Relaxed point defects in CsAlTeO4 (Cmc21)

Each is one defect in a periodic cell, named by the atoms that it adds and removes. Nearby atoms may have rearranged, and its site needn't be the most stable one. Unless it was free, the lattice is the bulk crystal's, which may come from another functional.

One O vacancy (Al12Cs12O47Te12), relaxed in r2SCAN:
83
Lattice="0 0 10.2654 -8.4909 -8.9551 0 0 -17.9102 10.2654" pbc="T T T"
O -1.415 -1.898 1.484
Cs -2.767 -4.994 2.024
Al 0 -0.89 1.956
Te -5.643 -7.429 2.825
O 0 -0.652 3.67
O -1.438 -7.042 4.019
O -4.254 -7.075 4.059
Al -2.818 -8.065 4.524
O -5.678 -12.145 4.591
O -2.813 -3.19 4.591
Cs 0 -4.15 4.66
Te -5.671 -10.491 5.362
O -2.828 -8.272 6.249
O -7.078 -10.829 6.592
O -4.257 -10.806 6.583
O -1.411 -10.793 6.594
O -1.413 -1.874 6.592
Al 0 -0.86 7.048
Al -2.835 -9.808 7.068
O -2.813 -14.759 7.169
Cs -5.624 -13.914 7.168
O 0 -5.806 7.205
Cs -2.866 -4.959 7.168
Te -2.826 -16.401 7.962
Te -5.665 -7.445 7.962
Te 0 -7.44 8.017
O -5.642 -18.558 8.791
O -2.848 -9.603 8.791
O 0 -0.662 8.773
O -1.419 -16.064 9.183
O -7.078 -16.042 9.232
O -4.235 -16.049 9.183
O -4.256 -7.094 9.183
O -1.413 -7.087 9.232
Cs 0 -3.783 9.478
Al -5.647 -17.056 9.659
O -5.638 -12.112 9.748
Al -2.844 -8.101 9.659
O -2.853 -3.157 9.748
Cs -5.678 -21.94 9.76
Cs -2.813 -12.985 9.76
O 0 -12.066 9.754
Te -2.853 -19.436 10.568
Te -5.638 -10.481 10.568
Te 0 -10.457 10.616
O -5.639 -17.288 11.378
O 0 -17.297 11.356
O -2.852 -8.333 11.378
O -7.076 -10.853 11.749
O -7.059 -19.819 11.789
O -4.242 -19.8 11.796
O -1.432 -10.864 11.789
O -4.249 -10.844 11.796
O -5.623 -23.699 12.29
Al -5.664 -18.788 12.259
O -2.868 -14.744 12.29
Cs -5.724 -13.949 12.289
Cs 0 -13.879 12.322
Al -2.826 -9.833 12.259
Te 0 -7.437 13.041
Te -2.848 -16.384 13.091
O -5.624 -18.553 13.972
O -2.867 -9.598 13.972
O -7.073 -24.991 14.284
O -7.052 -15.998 14.285
O -4.237 -16.03 14.325
O -1.418 -16.036 14.284
Al -5.673 -17.02 14.79
Al 0 -17.033 14.761
O 0 -12.073 14.846
Cs -5.671 -21.924 14.867
Cs -2.82 -12.969 14.867
Te -2.82 -19.447 15.628
Te 0 -10.43 15.64
O -5.663 -17.228 16.515
O 0 -17.25 16.481
O -4.234 -19.761 16.848
O -7.079 -19.748 16.859
Al -5.656 -18.763 17.333
O -5.678 -23.714 17.434
Cs 0 -13.817 17.468
O -7.072 -25.019 19.449
Al 0 -17.065 19.906
